Relaxed structures from a DFT study of H at the Σ7 (21-30)[0001] symmetric tilt grain boundary in hcp Ru

They can include metastable forms and reference structures, such as a clean host or a free molecule. Learned potentials proposed many of the starting structures, and made any amorphous part.

A periodic cell (HRu108), relaxed in r2SCAN with the first 16 atoms held:
109
Lattice="4.2623 7.1544 0 -4.2623 7.1544 0 0 0 24.4834" pbc="T T T"
Ru 1.066 2.713 0.559
Ru -1.065 4.311 0.594
Ru 1.066 9.867 0.559
Ru -1.065 11.465 0.594
Ru -3.196 7.284 0.99
Ru 1.066 7.285 0.99
Ru -1.065 8.839 1.774
Ru 3.197 8.84 1.774
Ru 1.066 2.329 22.514
Ru 1.066 9.484 22.514
Ru -1.065 6.449 23.426
Ru 3.197 6.448 23.426
Ru 1.066 4.989 23.677
Ru 1.066 12.144 23.677
Ru -1.065 8.812 23.876
Ru 3.197 8.812 23.876
Ru 1.067 4.814 2.066
Ru 1.067 11.969 2.066
Ru -1.065 6.301 2.337
Ru 3.197 6.301 2.337
Ru 1.066 2.236 3.126
Ru 1.066 9.39 3.126
Ru -1.065 3.785 3.299
Ru -1.065 10.939 3.299
Ru -3.196 6.847 3.829
Ru 1.067 6.847 3.829
Ru -1.064 8.364 4.284
Ru 3.198 8.364 4.284
Ru 1.067 4.295 4.771
Ru 1.067 11.449 4.771
Ru -1.064 5.837 5.03
Ru 3.199 5.837 5.031
Ru -3.195 8.881 5.734
Ru 1.067 8.881 5.736
Ru -1.064 3.262 5.981
Ru -1.064 10.415 5.982
Ru -3.195 6.347 6.512
Ru 1.067 6.346 6.513
Ru -1.065 7.87 6.917
Ru 3.199 7.87 6.917
Ru 1.067 3.791 7.438
Ru 1.067 10.944 7.438
Ru -1.064 5.323 7.666
Ru -1.062 12.476 7.667
Ru -3.195 8.401 8.391
Ru 1.067 8.399 8.391
Ru -1.063 2.774 8.669
Ru -1.062 9.929 8.668
Ru -3.194 5.844 9.104
Ru 1.067 5.837 9.103
Ru -1.06 7.356 9.542
Ru 3.194 7.353 9.535
Ru 1.072 3.273 10.142
Ru 1.068 10.419 10.148
Ru -1.063 4.824 10.268
Ru -1.063 11.982 10.27
Ru -3.188 7.852 11.13
Ru 1.062 7.871 11.167
Ru -1.083 2.205 11.394
Ru -1.063 9.34 11.412
Ru -3.191 5.489 11.634
Ru 1.072 5.505 11.637
H 0.188 1.155 12.816
Ru 1.078 2.877 12.836
Ru -1.066 4.453 12.801
Ru 1.063 10.004 12.835
Ru -1.053 11.597 12.804
Ru -1.047 7.019 13.24
Ru 3.167 6.999 13.229
Ru -3.194 5.468 14.018
Ru 1.046 5.458 14.021
Ru -1.079 2.361 14.334
Ru -1.064 9.504 14.322
Ru -3.185 8.007 14.615
Ru 1.062 8.011 14.596
Ru -1.07 4.922 15.379
Ru -1.066 12.082 15.37
Ru 1.067 3.38 15.558
Ru 1.066 10.53 15.55
Ru -1.065 7.469 16.086
Ru 3.192 7.466 16.091
Ru -3.196 5.954 16.533
Ru 1.065 5.951 16.531
Ru -1.066 2.865 17.022
Ru -1.064 10.022 17.022
Ru -3.198 8.478 17.282
Ru 1.064 8.478 17.282
Ru -1.066 5.435 17.987
Ru 3.197 5.433 17.986
Ru 1.066 3.899 18.236
Ru 1.066 11.053 18.235
Ru -1.067 7.968 18.764
Ru 3.196 7.968 18.763
Ru -3.197 6.445 19.17
Ru 1.065 6.445 19.17
Ru -1.066 3.37 19.692
Ru -1.066 10.524 19.691
Ru 1.065 1.839 19.916
Ru 1.066 8.994 19.915
Ru -1.066 5.915 20.645
Ru 3.197 5.915 20.644
Ru 1.066 4.387 20.92
Ru 1.065 11.542 20.92
Ru -1.065 8.475 21.35
Ru 3.197 8.475 21.35
Ru -3.197 6.959 21.799
Ru 1.066 6.959 21.799
Ru -1.065 3.902 22.404
Ru -1.065 11.056 22.403

A periodic cell (HRu108), relaxed in r2SCAN with the first 16 atoms held:
109
Lattice="4.2623 7.1544 0 -4.2623 7.1544 0 0 0 24.4834" pbc="T T T"
Ru 1.066 2.713 0.559
Ru -1.065 4.311 0.594
Ru 1.066 9.867 0.559
Ru -1.065 11.465 0.594
Ru -3.196 7.284 0.99
Ru 1.066 7.285 0.99
Ru -1.065 8.839 1.774
Ru 3.197 8.84 1.774
Ru 1.066 2.329 22.514
Ru 1.066 9.484 22.514
Ru -1.065 6.449 23.426
Ru 3.197 6.448 23.426
Ru 1.066 4.989 23.677
Ru 1.066 12.144 23.677
Ru -1.065 8.812 23.876
Ru 3.197 8.812 23.876
Ru 1.066 4.814 2.066
Ru 1.066 11.969 2.066
Ru -1.066 6.301 2.337
Ru 3.196 6.301 2.337
Ru 1.065 2.235 3.126
Ru 1.066 9.389 3.126
Ru -1.066 3.784 3.299
Ru -1.066 10.939 3.299
Ru -3.197 6.845 3.829
Ru 1.066 6.845 3.829
Ru -1.065 8.362 4.284
Ru 3.197 8.363 4.285
Ru 1.065 4.293 4.771
Ru 1.066 11.447 4.771
Ru -1.066 5.835 5.03
Ru 3.197 5.834 5.029
Ru -3.197 8.88 5.734
Ru 1.065 8.88 5.734
Ru -1.066 3.258 5.982
Ru -1.066 10.414 5.981
Ru -3.198 6.345 6.513
Ru 1.065 6.345 6.513
Ru -1.067 7.871 6.912
Ru 3.196 7.868 6.917
Ru 1.065 3.788 7.439
Ru 1.065 10.943 7.439
Ru -1.067 5.322 7.669
Ru -1.066 12.475 7.666
Ru -3.201 8.395 8.39
Ru 1.068 8.396 8.388
Ru -1.067 2.771 8.67
Ru -1.067 9.92 8.67
Ru -3.203 5.833 9.102
Ru 1.07 5.831 9.101
Ru -1.062 7.342 9.511
Ru 3.192 7.354 9.548
Ru 1.069 10.419 10.148
Ru 1.06 3.263 10.151
Ru -1.066 4.82 10.267
Ru -1.069 11.971 10.267
Ru -3.227 7.866 11.174
Ru 1.081 7.871 11.175
Ru -1.07 2.183 11.428
Ru -1.058 9.385 11.411
H -1.317 7.574 11.535
Ru -3.214 5.494 11.636
Ru 1.07 5.505 11.635
Ru 1.062 2.854 12.838
Ru -1.067 4.442 12.797
Ru 1.068 10.006 12.84
Ru -1.066 11.607 12.811
Ru 3.201 7.03 13.237
Ru -1.053 7.007 13.291
Ru -3.2 5.469 14.023
Ru 1.071 5.468 14.022
Ru -1.064 2.35 14.317
Ru -1.063 9.51 14.328
Ru -3.197 8.015 14.598
Ru 1.069 8.015 14.6
Ru -1.064 4.931 15.37
Ru -1.064 12.079 15.379
Ru 1.065 3.38 15.553
Ru 1.069 10.534 15.553
Ru -1.064 7.474 16.096
Ru 3.199 7.471 16.083
Ru -3.195 5.954 16.534
Ru 1.068 5.954 16.533
Ru -1.064 2.867 17.023
Ru -1.064 10.022 17.022
Ru -3.195 8.48 17.282
Ru 1.068 8.48 17.283
Ru -1.064 5.435 17.987
Ru 3.198 5.436 17.988
Ru 1.066 3.901 18.236
Ru 1.067 11.056 18.236
Ru -1.065 7.97 18.765
Ru 3.197 7.97 18.762
Ru -3.196 6.446 19.171
Ru 1.067 6.446 19.17
Ru -1.065 3.372 19.691
Ru -1.065 10.526 19.692
Ru 1.067 1.84 19.916
Ru 1.067 8.995 19.916
Ru -1.065 5.916 20.645
Ru 3.197 5.916 20.646
Ru 1.066 4.388 20.92
Ru 1.067 11.542 20.92
Ru 3.198 8.476 21.35
Ru -1.064 8.476 21.35
Ru -3.196 6.96 21.799
Ru 1.066 6.96 21.799
Ru -1.064 3.902 22.403
Ru -1.065 11.057 22.403

A periodic cell (HRu108), relaxed in r2SCAN with the first 16 atoms held:
109
Lattice="4.2623 7.1544 0 -4.2623 7.1544 0 0 0 24.4834" pbc="T T T"
Ru 1.066 2.713 0.559
Ru -1.065 4.311 0.594
Ru 1.066 9.867 0.559
Ru -1.065 11.465 0.594
Ru -3.196 7.284 0.99
Ru 1.066 7.285 0.99
Ru -1.065 8.839 1.774
Ru 3.197 8.84 1.774
Ru 1.066 2.329 22.514
Ru 1.066 9.484 22.514
Ru -1.065 6.449 23.426
Ru 3.197 6.448 23.426
Ru 1.066 4.989 23.677
Ru 1.066 12.144 23.677
Ru -1.065 8.812 23.876
Ru 3.197 8.812 23.876
Ru 1.066 4.814 2.066
Ru 1.066 11.969 2.066
Ru -1.066 6.301 2.336
Ru 3.197 6.301 2.337
Ru 1.066 2.235 3.126
Ru 1.065 9.389 3.126
Ru -1.066 3.784 3.299
Ru -1.066 10.938 3.299
Ru -3.196 6.845 3.829
Ru 1.066 6.845 3.829
Ru -1.065 8.363 4.285
Ru 3.197 8.363 4.283
Ru 1.066 4.293 4.771
Ru 1.065 11.447 4.771
Ru -1.065 5.835 5.029
Ru 3.197 5.835 5.03
Ru -3.197 8.88 5.734
Ru 1.065 8.88 5.734
Ru -1.065 3.26 5.981
Ru -1.065 10.412 5.982
Ru -3.197 6.345 6.513
Ru 1.064 6.345 6.513
Ru -1.066 7.868 6.917
Ru 3.196 7.871 6.912
Ru 1.065 3.789 7.439
Ru 1.065 10.943 7.439
Ru -1.066 5.321 7.666
Ru -1.066 12.476 7.669
Ru -3.194 8.396 8.388
Ru 1.061 8.396 8.39
Ru -1.066 2.766 8.67
Ru -1.067 9.926 8.67
Ru -3.193 5.831 9.101
Ru 1.059 5.833 9.102
Ru 3.201 7.342 9.511
Ru -1.07 7.354 9.548
Ru 1.07 3.265 10.148
Ru 1.06 10.418 10.151
Ru -1.069 4.816 10.267
Ru -1.066 11.974 10.268
Ru -3.181 7.871 11.174
Ru 1.036 7.867 11.173
Ru -1.058 2.231 11.411
Ru -1.07 9.338 11.427
H 2.943 7.574 11.535
Ru -3.193 5.505 11.635
Ru 1.048 5.493 11.636
Ru 1.069 2.852 12.84
Ru -1.066 4.452 12.811
Ru 1.062 10.008 12.838
Ru -1.068 11.597 12.797
Ru -1.062 7.031 13.235
Ru 3.208 7.008 13.291
Ru -3.192 5.468 14.022
Ru 1.062 5.469 14.023
Ru -1.064 2.356 14.328
Ru -1.064 9.504 14.317
Ru -3.193 8.014 14.6
Ru 1.065 8.014 14.599
Ru -1.064 4.924 15.38
Ru -1.065 12.085 15.37
Ru 1.069 3.38 15.553
Ru 1.064 10.534 15.553
Ru -1.063 7.47 16.084
Ru 3.199 7.473 16.096
Ru -3.195 5.954 16.534
Ru 1.068 5.954 16.534
Ru -1.064 2.867 17.022
Ru -1.064 10.021 17.023
Ru -3.194 8.48 17.283
Ru 1.067 8.48 17.283
Ru -1.064 5.436 17.989
Ru 3.198 5.435 17.987
Ru 1.067 3.901 18.236
Ru 1.066 11.055 18.236
Ru -1.065 7.97 18.762
Ru 3.198 7.97 18.765
Ru -3.195 6.446 19.17
Ru 1.067 6.446 19.171
Ru -1.065 3.372 19.692
Ru -1.065 10.526 19.691
Ru 1.067 1.84 19.916
Ru 1.067 8.995 19.916
Ru -1.065 5.916 20.646
Ru 3.198 5.916 20.645
Ru 1.067 4.388 20.92
Ru 1.066 11.542 20.92
Ru -1.064 8.475 21.35
Ru 3.198 8.476 21.35
Ru -3.196 6.96 21.799
Ru 1.067 6.96 21.799
Ru -1.064 3.902 22.403
Ru -1.065 11.056 22.403

A periodic cell (HRu108), relaxed in r2SCAN with the first 16 atoms held:
109
Lattice="4.2623 7.1544 0 -4.2623 7.1544 0 0 0 24.4834" pbc="T T T"
Ru 1.066 2.713 0.559
Ru -1.065 4.311 0.594
Ru 1.066 9.867 0.559
Ru -1.065 11.465 0.594
Ru -3.196 7.284 0.99
Ru 1.066 7.285 0.99
Ru -1.065 8.839 1.774
Ru 3.197 8.84 1.774
Ru 1.066 2.329 22.514
Ru 1.066 9.484 22.514
Ru -1.065 6.449 23.426
Ru 3.197 6.448 23.426
Ru 1.066 4.989 23.677
Ru 1.066 12.144 23.677
Ru -1.065 8.812 23.876
Ru 3.197 8.812 23.876
Ru 1.066 4.815 2.067
Ru 1.067 11.969 2.067
Ru -1.065 6.301 2.338
Ru 3.197 6.302 2.338
Ru 1.066 2.237 3.127
Ru 1.066 9.391 3.127
Ru -1.065 3.785 3.299
Ru -1.065 10.939 3.299
Ru -3.196 6.848 3.83
Ru 1.067 6.848 3.83
Ru -1.065 8.366 4.285
Ru 3.198 8.366 4.285
Ru 1.067 4.295 4.771
Ru 1.067 11.45 4.772
Ru -1.064 5.837 5.031
Ru 3.198 5.837 5.031
Ru -3.195 8.883 5.738
Ru 1.067 8.883 5.735
Ru -1.064 3.263 5.984
Ru -1.064 10.417 5.984
Ru -3.196 6.347 6.513
Ru 1.066 6.348 6.512
Ru -1.064 7.871 6.918
Ru 3.198 7.871 6.918
Ru 1.067 3.793 7.44
Ru 1.066 10.949 7.441
Ru -1.063 5.325 7.669
Ru -1.065 12.479 7.668
Ru -3.196 8.4 8.392
Ru 1.067 8.402 8.388
Ru -1.063 2.775 8.67
Ru -1.064 9.929 8.669
Ru -3.195 5.843 9.104
Ru 1.067 5.848 9.108
Ru -1.069 7.359 9.544
Ru 3.203 7.358 9.544
Ru 1.068 3.269 10.151
Ru 1.068 10.421 10.15
Ru -1.068 4.826 10.269
Ru -1.061 11.98 10.267
Ru 1.069 7.884 11.142
Ru -3.197 7.879 11.173
Ru -1.061 2.194 11.419
Ru -1.072 9.355 11.413
Ru -3.194 5.505 11.635
Ru 1.073 5.472 11.629
Ru 1.066 2.857 12.836
Ru -1.07 4.444 12.805
Ru 1.07 10.024 12.835
Ru -1.058 11.603 12.803
H 0.733 7.194 12.873
Ru -1.114 7.038 13.187
Ru 3.215 7.027 13.226
Ru -3.205 5.467 14.021
Ru 1.071 5.453 14.025
Ru -1.064 2.351 14.316
Ru -1.068 9.506 14.318
Ru -3.201 8.014 14.586
Ru 1.071 8.023 14.603
Ru -1.067 4.92 15.376
Ru -1.066 12.073 15.379
Ru 1.066 3.373 15.55
Ru 1.064 10.528 15.55
Ru -1.069 7.466 16.082
Ru 3.199 7.467 16.082
Ru -3.196 5.951 16.531
Ru 1.066 5.951 16.532
Ru -1.065 2.866 17.02
Ru -1.066 10.018 17.021
Ru -3.198 8.477 17.28
Ru 1.065 8.475 17.281
Ru -1.066 5.433 17.986
Ru 3.197 5.434 17.986
Ru 1.066 3.899 18.235
Ru 1.066 11.054 18.234
Ru -1.066 7.966 18.76
Ru 3.196 7.966 18.762
Ru -3.197 6.443 19.17
Ru 1.066 6.443 19.17
Ru -1.066 3.369 19.689
Ru -1.066 10.523 19.69
Ru 1.066 1.837 19.913
Ru 1.065 8.991 19.914
Ru -1.065 5.914 20.645
Ru 3.197 5.914 20.645
Ru 1.066 4.386 20.919
Ru 1.066 11.541 20.919
Ru -1.065 8.475 21.349
Ru 3.197 8.476 21.349
Ru -3.197 6.959 21.798
Ru 1.066 6.959 21.798
Ru -1.065 3.902 22.403
Ru -1.065 11.056 22.403

A periodic cell (HRu108), relaxed in r2SCAN with the first 16 atoms held:
109
Lattice="4.2623 7.1544 0 -4.2623 7.1544 0 0 0 24.4834" pbc="T T T"
Ru 1.066 2.713 0.559
Ru -1.065 4.311 0.594
Ru 1.066 9.867 0.559
Ru -1.065 11.465 0.594
Ru -3.196 7.284 0.99
Ru 1.066 7.285 0.99
Ru -1.065 8.839 1.774
Ru 3.197 8.84 1.774
Ru 1.066 2.329 22.514
Ru 1.066 9.484 22.514
Ru -1.065 6.449 23.426
Ru 3.197 6.448 23.426
Ru 1.066 4.989 23.677
Ru 1.066 12.144 23.677
Ru -1.065 8.812 23.876
Ru 3.197 8.812 23.876
Ru 1.067 4.814 2.067
Ru 1.066 11.968 2.067
Ru -1.065 6.301 2.338
Ru 3.198 6.301 2.339
Ru 1.067 2.235 3.126
Ru 1.067 9.389 3.127
Ru -1.065 3.784 3.298
Ru -1.065 10.938 3.299
Ru -3.195 6.845 3.83
Ru 1.067 6.845 3.83
Ru -1.064 8.363 4.286
Ru 3.199 8.364 4.286
Ru 1.067 4.292 4.772
Ru 1.067 11.445 4.772
Ru -1.064 5.835 5.032
Ru 3.198 5.834 5.032
Ru -3.196 8.877 5.738
Ru 1.066 8.879 5.737
Ru -1.064 3.259 5.989
Ru -1.063 10.412 5.986
Ru -3.195 6.347 6.514
Ru 1.066 6.344 6.515
Ru -1.06 7.867 6.916
Ru 3.194 7.863 6.912
Ru 1.07 3.795 7.436
Ru 1.065 10.945 7.441
Ru -1.064 5.318 7.667
Ru -1.061 12.476 7.67
Ru -3.177 8.389 8.366
Ru 1.063 8.398 8.39
Ru -1.079 2.789 8.652
Ru -1.061 9.928 8.67
Ru -3.191 5.83 9.106
Ru 1.062 5.83 9.105
Ru 3.174 7.321 9.551
Ru -1.06 7.352 9.554
H -0.003 1.687 9.96
Ru 1.087 3.283 10.17
Ru 1.067 10.411 10.164
Ru -1.066 4.836 10.278
Ru -1.059 11.974 10.273
Ru -3.159 7.86 11.237
Ru 1.057 7.869 11.198
Ru -1.057 9.337 11.448
Ru -1.083 2.176 11.494
Ru -3.195 5.499 11.636
Ru 1.07 5.511 11.639
Ru -1.061 4.456 12.806
Ru 1.061 10.018 12.847
Ru -1.061 11.613 12.807
Ru 1.075 2.87 12.856
Ru -1.067 7.042 13.233
Ru 3.19 7.034 13.247
Ru -3.198 5.477 14.023
Ru 1.066 5.476 14.024
Ru -1.066 2.353 14.312
Ru -1.065 9.509 14.32
Ru -3.196 8.021 14.58
Ru 1.064 8.018 14.586
Ru -1.066 4.93 15.377
Ru -1.066 12.083 15.378
Ru 1.066 3.38 15.552
Ru 1.067 10.536 15.551
Ru -1.066 7.473 16.077
Ru 3.198 7.475 16.076
Ru -3.196 5.955 16.533
Ru 1.066 5.956 16.533
Ru -1.065 2.871 17.025
Ru -1.065 10.025 17.023
Ru -3.197 8.482 17.28
Ru 1.066 8.482 17.279
Ru -1.065 5.438 17.986
Ru 3.197 5.439 17.986
Ru 1.066 3.904 18.236
Ru 1.066 11.059 18.235
Ru -1.066 7.971 18.761
Ru 3.196 7.971 18.761
Ru -3.197 6.448 19.17
Ru 1.066 6.448 19.17
Ru -1.066 3.373 19.689
Ru -1.066 10.527 19.69
Ru 1.066 1.841 19.913
Ru 1.066 8.996 19.913
Ru -1.065 5.917 20.645
Ru 3.197 5.917 20.645
Ru 1.066 4.388 20.92
Ru 1.066 11.543 20.92
Ru -1.065 8.477 21.348
Ru 3.198 8.478 21.348
Ru -3.197 6.961 21.798
Ru 1.066 6.961 21.798
Ru -1.065 3.903 22.403
Ru -1.065 11.057 22.403

A periodic cell (HRu108), relaxed in r2SCAN with the first 16 atoms held:
109
Lattice="4.2623 7.1544 0 -4.2623 7.1544 0 0 0 24.4834" pbc="T T T"
Ru 1.066 2.713 0.559
Ru -1.065 4.311 0.594
Ru 1.066 9.867 0.559
Ru -1.065 11.465 0.594
Ru -3.196 7.284 0.99
Ru 1.066 7.285 0.99
Ru -1.065 8.839 1.774
Ru 3.197 8.84 1.774
Ru 1.066 2.329 22.514
Ru 1.066 9.484 22.514
Ru -1.065 6.449 23.426
Ru 3.197 6.448 23.426
Ru 1.066 4.989 23.677
Ru 1.066 12.144 23.677
Ru -1.065 8.812 23.876
Ru 3.197 8.812 23.876
Ru 1.066 4.814 2.067
Ru 1.066 11.968 2.067
Ru -1.066 6.3 2.337
Ru 3.197 6.301 2.337
Ru 1.066 2.233 3.127
Ru 1.066 9.387 3.127
Ru -1.065 3.783 3.3
Ru -1.065 10.937 3.299
Ru -3.196 6.844 3.829
Ru 1.066 6.844 3.829
Ru -1.065 8.361 4.285
Ru 3.198 8.361 4.285
Ru 1.066 4.291 4.772
Ru 1.066 11.445 4.772
Ru -1.065 5.833 5.029
Ru 3.198 5.833 5.028
Ru -3.196 8.878 5.736
Ru 1.066 8.878 5.736
Ru -1.065 3.258 5.985
Ru -1.065 10.412 5.985
Ru -3.197 6.343 6.511
Ru 1.065 6.343 6.511
Ru -1.065 7.865 6.919
Ru 3.197 7.867 6.919
Ru 1.066 3.788 7.44
Ru 1.066 10.942 7.441
Ru -1.065 5.32 7.665
Ru -1.065 12.475 7.667
Ru -3.195 8.394 8.393
Ru 1.064 8.394 8.393
Ru -1.065 2.766 8.67
Ru -1.066 9.917 8.667
Ru -3.193 5.836 9.098
Ru 1.062 5.835 9.097
Ru 3.198 7.356 9.534
Ru -1.066 7.35 9.551
Ru 1.066 3.256 10.153
Ru 1.067 10.408 10.152
Ru -1.067 4.818 10.265
Ru -1.063 11.966 10.252
Ru -3.195 7.878 11.184
Ru 1.063 7.883 11.186
Ru -1.066 2.194 11.42
Ru -1.066 9.332 11.428
Ru -3.171 5.505 11.63
Ru 1.034 5.504 11.63
H 3.07 6.108 11.734
Ru 1.064 2.853 12.838
Ru -1.067 4.451 12.808
Ru 1.068 10.006 12.839
Ru -1.061 11.594 12.807
Ru -1.064 7.033 13.232
Ru 3.196 7.059 13.26
Ru -3.19 5.478 14.021
Ru 1.057 5.476 14.023
Ru -1.065 2.355 14.322
Ru -1.065 9.507 14.312
Ru -3.194 8.019 14.593
Ru 1.063 8.02 14.594
Ru -1.066 4.932 15.378
Ru -1.066 12.089 15.371
Ru 1.067 3.384 15.549
Ru 1.065 10.539 15.55
Ru -1.065 7.472 16.083
Ru 3.198 7.474 16.097
Ru -3.197 5.956 16.534
Ru 1.068 5.956 16.535
Ru -1.065 2.872 17.02
Ru -1.065 10.026 17.02
Ru -3.195 8.484 17.281
Ru 1.065 8.484 17.281
Ru -1.065 5.438 17.988
Ru 3.197 5.438 17.988
Ru 1.066 3.903 18.235
Ru 1.066 11.058 18.235
Ru -1.065 7.973 18.76
Ru 3.197 7.973 18.762
Ru -3.196 6.449 19.17
Ru 1.065 6.449 19.17
Ru -1.065 3.374 19.691
Ru -1.065 10.527 19.69
Ru 1.066 1.842 19.915
Ru 1.066 8.996 19.915
Ru -1.065 5.917 20.646
Ru 3.197 5.917 20.645
Ru 1.066 4.389 20.92
Ru 1.066 11.543 20.92
Ru -1.065 8.477 21.349
Ru 3.198 8.477 21.349
Ru -3.197 6.961 21.799
Ru 1.066 6.961 21.799
Ru -1.065 3.903 22.402
Ru -1.065 11.057 22.403

A periodic cell (HRu107), relaxed in r2SCAN with the first 16 atoms held:
108
Lattice="4.2623 7.1544 0 -4.2623 7.1544 0 0 0 24.4834" pbc="T T T"
Ru 1.066 2.713 0.559
Ru -1.065 4.311 0.594
Ru 1.066 9.867 0.559
Ru -1.065 11.465 0.594
Ru -3.196 7.284 0.99
Ru 1.066 7.285 0.99
Ru -1.065 8.839 1.774
Ru 3.197 8.84 1.774
Ru 1.066 2.329 22.514
Ru 1.066 9.484 22.514
Ru -1.065 6.449 23.426
Ru 3.197 6.448 23.426
Ru 1.066 4.989 23.677
Ru 1.066 12.144 23.677
Ru -1.065 8.812 23.876
Ru 3.197 8.812 23.876
Ru 1.066 4.801 2.09
Ru 1.067 11.957 2.086
Ru -1.063 6.292 2.366
Ru 3.195 6.292 2.366
Ru 1.066 2.212 3.147
Ru 1.066 9.364 3.146
Ru -1.066 3.763 3.321
Ru -1.064 10.918 3.321
Ru -3.196 6.821 3.866
Ru 1.067 6.821 3.875
Ru -1.063 8.333 4.308
Ru 3.197 8.333 4.308
Ru 1.067 4.259 4.807
Ru 1.067 11.416 4.801
Ru -1.058 5.804 5.074
Ru 3.191 5.804 5.074
Ru -3.196 8.842 5.773
Ru 1.066 8.83 5.779
Ru -1.062 3.22 6.019
Ru -1.067 10.374 6.019
Ru -3.196 6.303 6.544
Ru 1.066 6.298 6.604
Ru -1.068 7.818 6.97
Ru 3.201 7.818 6.97
Ru 1.067 3.735 7.499
Ru 1.066 10.898 7.479
Ru -1.058 5.273 7.707
Ru -1.071 12.428 7.707
Ru 1.067 8.331 8.454
Ru -3.196 8.359 8.474
Ru -1.073 2.713 8.705
Ru -1.056 9.868 8.705
Ru -3.195 5.786 9.113
Ru 1.067 5.775 9.265
Ru -1.046 7.292 9.644
Ru 3.179 7.292 9.645
Ru 1.067 3.196 10.185
Ru 1.067 10.331 10.185
Ru -1.082 4.755 10.317
Ru -1.047 11.909 10.316
Ru -3.195 7.885 11.274
Ru 1.067 7.701 11.419
Ru -1.087 2.132 11.477
Ru -1.041 9.287 11.476
Ru -3.197 5.514 11.601
H 1.034 6.043 11.959
Ru -1.089 4.482 12.733
Ru -1.04 11.637 12.733
Ru 1.067 2.917 12.819
Ru 1.067 10.089 12.851
Ru -1.116 7.087 13.21
Ru 3.248 7.085 13.211
Ru 1.067 5.552 13.72
Ru -3.195 5.507 13.991
Ru -1.064 2.401 14.294
Ru -1.064 9.555 14.294
Ru 1.066 8.045 14.511
Ru -3.195 8.065 14.542
Ru -1.053 4.971 15.303
Ru -1.076 12.126 15.303
Ru 1.067 3.441 15.482
Ru 1.066 10.582 15.529
Ru -1.06 7.507 16.025
Ru 3.195 7.507 16.024
Ru 1.067 5.984 16.402
Ru -3.195 5.983 16.491
Ru -1.058 2.908 16.984
Ru -1.07 10.063 16.984
Ru -3.195 8.519 17.235
Ru 1.067 8.508 17.24
Ru -1.054 5.468 17.93
Ru 3.187 5.468 17.93
Ru 1.067 3.932 18.194
Ru 1.067 11.087 18.201
Ru -1.065 7.998 18.726
Ru 3.197 7.998 18.726
Ru -3.196 6.47 19.134
Ru 1.067 6.472 19.116
Ru -1.065 3.395 19.661
Ru -1.065 10.55 19.66
Ru 1.067 1.867 19.886
Ru 1.067 9.015 19.887
Ru -1.062 5.932 20.611
Ru 3.195 5.932 20.611
Ru 1.066 4.399 20.895
Ru 1.067 11.556 20.901
Ru -1.064 8.495 21.326
Ru 3.198 8.495 21.326
Ru -3.196 6.968 21.775
Ru 1.066 6.969 21.773
Ru -1.064 3.912 22.39
Ru -1.065 11.066 22.39

A periodic cell (HRu108), relaxed in r2SCAN with the first 16 atoms held:
109
Lattice="4.2623 7.1544 0 -4.2623 7.1544 0 0 0 24.4834" pbc="T T T"
Ru 1.066 2.713 0.559
Ru -1.065 4.311 0.594
Ru 1.066 9.867 0.559
Ru -1.065 11.465 0.594
Ru -3.196 7.284 0.99
Ru 1.066 7.285 0.99
Ru -1.065 8.839 1.774
Ru 3.197 8.84 1.774
Ru 1.066 2.329 22.514
Ru 1.066 9.484 22.514
Ru -1.065 6.449 23.426
Ru 3.197 6.448 23.426
Ru 1.066 4.989 23.677
Ru 1.066 12.144 23.677
Ru -1.065 8.812 23.876
Ru 3.197 8.812 23.876
Ru 1.067 4.813 2.067
Ru 1.067 11.968 2.067
Ru -1.065 6.3 2.337
Ru 3.197 6.3 2.338
Ru 1.066 2.233 3.127
Ru 1.066 9.387 3.127
Ru -1.065 3.782 3.3
Ru -1.065 10.937 3.3
Ru -3.195 6.844 3.829
Ru 1.067 6.844 3.829
Ru -1.064 8.361 4.285
Ru 3.198 8.361 4.285
Ru 1.067 4.29 4.772
Ru 1.067 11.445 4.772
Ru -1.064 5.832 5.029
Ru 3.198 5.832 5.028
Ru -3.196 8.877 5.737
Ru 1.067 8.877 5.736
Ru -1.064 3.257 5.985
Ru -1.064 10.412 5.985
Ru -3.196 6.343 6.511
Ru 1.066 6.342 6.511
Ru -1.064 7.864 6.919
Ru 3.198 7.867 6.919
Ru 1.066 3.787 7.441
Ru 1.066 10.941 7.441
Ru -1.064 5.32 7.665
Ru -1.064 12.474 7.667
Ru -3.193 8.393 8.393
Ru 1.065 8.394 8.393
Ru -1.064 2.765 8.67
Ru -1.064 9.916 8.668
Ru -3.19 5.834 9.097
Ru 1.064 5.835 9.098
Ru 3.197 7.355 9.534
Ru -1.064 7.349 9.551
Ru 1.067 3.254 10.152
Ru 1.068 10.409 10.153
Ru -1.063 4.818 10.265
Ru -1.067 11.966 10.252
Ru -3.192 7.883 11.187
Ru 1.066 7.878 11.184
Ru -1.064 2.193 11.421
Ru -1.065 9.332 11.428
Ru -3.166 5.504 11.63
Ru 1.04 5.504 11.63
H 3.313 6.108 11.732
Ru 1.065 2.852 12.839
Ru -1.063 4.451 12.807
Ru 1.069 10.006 12.838
Ru -1.066 11.594 12.808
Ru -1.067 7.033 13.232
Ru 3.198 7.058 13.26
Ru -3.187 5.475 14.023
Ru 1.06 5.477 14.021
Ru -1.064 2.354 14.323
Ru -1.064 9.507 14.312
Ru -3.193 8.02 14.594
Ru 1.064 8.019 14.593
Ru -1.064 4.932 15.378
Ru -1.064 12.089 15.371
Ru 1.068 3.385 15.549
Ru 1.066 10.538 15.55
Ru -1.064 7.472 16.083
Ru 3.198 7.473 16.096
Ru -3.196 5.956 16.535
Ru 1.069 5.956 16.534
Ru -1.064 2.872 17.02
Ru -1.064 10.026 17.02
Ru -3.194 8.484 17.281
Ru 1.066 8.484 17.281
Ru -1.064 5.437 17.988
Ru 3.198 5.438 17.988
Ru 1.067 3.903 18.235
Ru 1.067 11.057 18.235
Ru -1.065 7.973 18.76
Ru 3.197 7.972 18.762
Ru -3.195 6.449 19.17
Ru 1.066 6.448 19.17
Ru -1.065 3.374 19.691
Ru -1.065 10.527 19.69
Ru 1.067 1.842 19.915
Ru 1.067 8.996 19.915
Ru -1.065 5.917 20.646
Ru 3.198 5.917 20.645
Ru 1.067 4.389 20.92
Ru 1.066 11.543 20.92
Ru -1.064 8.477 21.349
Ru 3.198 8.477 21.349
Ru -3.196 6.961 21.799
Ru 1.066 6.961 21.799
Ru -1.064 3.902 22.402
Ru -1.064 11.057 22.403
